Relaxed point defects in Sc3Ge2 (P4/mbm)

Each is one defect in a periodic cell, named by the atoms that it adds and removes. Nearby atoms may have rearranged, and its site needn't be the most stable one. Unless it was free, the lattice is the bulk crystal's, which may come from another functional.

One interstitial C atom (CGe32Sc48, net moment 8.4 μB), relaxed in r2SCAN with the lattice free:
81
Lattice="7.0832 7.0832 8.0037 7.0832 -7.0832 8.0037 28.3329 0 16.0073" pbc="T T T"
Ge 4.449 0.896 3.973
Sc 5.835 -4.754 6.015
Sc 5.848 2.29 5.991
Ge 11.49 0.905 7.923
Ge 7.985 -4.464 7.995
Sc 10.62 -3.55 8.012
Ge 9.715 -0.927 7.977
Ge 7.989 2.606 7.994
Sc 10.626 3.519 8.012
Sc 7.074 7.065 7.993
Sc 9.402 -5.88 9.985
Sc 15.249 -2.103 9.985
Sc 12.073 -1.11 9.985
C 14.157 -0.019 9.985
Sc 16.242 1.073 9.985
Sc 9.413 1.182 9.985
Sc 13.066 2.066 9.985
Ge 15.066 -4.461 11.993
Sc 10.62 -3.55 11.958
Ge 13.234 -2.686 12.047
Ge 16.825 -0.942 12.047
Ge 11.49 0.905 12.047
Ge 18.6 0.89 11.993
Ge 15.081 2.649 12.047
Sc 10.626 3.519 11.958
Ge 13.249 4.424 11.993
Sc 14.157 -0.019 12.13
Sc 16.466 -5.875 13.979
Sc 15.397 -2.366 14.019
Sc 18.932 -1.245 13.995
Sc 16.505 1.221 14.019
Sc 23.549 1.208 13.995
Sc 20.014 2.29 13.979
Sc 15.384 4.756 13.995
Ge 22.164 -4.434 15.927
Ge 20.317 4.397 15.927
Sc 24.779 -3.571 16.016
Ge 20.332 -2.659 15.981
Ge 16.796 -0.93 15.999
Ge 23.866 -0.933 15.998
Sc 21.241 -0.019 15.999
Ge 18.616 0.896 15.998
Ge 25.686 0.893 15.999
Ge 22.15 2.622 15.981
Sc 24.772 3.527 16.016
Sc 22.441 -2.357 17.989
Sc 18.935 -1.247 17.989
Sc 25.997 -1.241 17.989
Sc 23.547 1.21 17.989
Sc 20.041 2.32 17.989
Sc 27.102 2.309 17.989
Ge 29.238 -4.477 19.98
Sc 24.779 -3.571 19.962
Ge 27.413 -2.657 19.979
Ge 23.866 -0.933 19.98
Ge 30.962 -0.93 19.979
Sc 21.241 -0.019 19.978
Sc 28.324 -0.019 19.98
Ge 25.686 0.893 19.979
Ge 29.235 2.62 19.979
Sc 24.772 3.527 19.962
Ge 27.409 4.44 19.98
Sc 29.563 -2.366 21.959
Sc 25.976 -1.258 21.959
Sc 33.099 -1.245 21.983
Sc 30.672 1.221 21.959
Sc 27.085 2.329 21.959
Sc 29.55 4.756 21.983
Sc 33.059 5.825 22.022
Sc 28.324 -0.019 23.847
Ge 30.991 -0.942 23.931
Ge 34.493 -2.644 24.001
Sc 35.407 -0.019 24.003
Ge 32.767 0.89 23.984
Ge 34.496 4.426 24.003
Sc 36.636 -2.325 25.992
Sc 33.069 -1.219 25.992
Sc 34.178 2.287 25.992
Sc 36.629 4.737 25.992
Ge 38.047 -0.928 28.001
Sc 35.407 -0.019 27.982
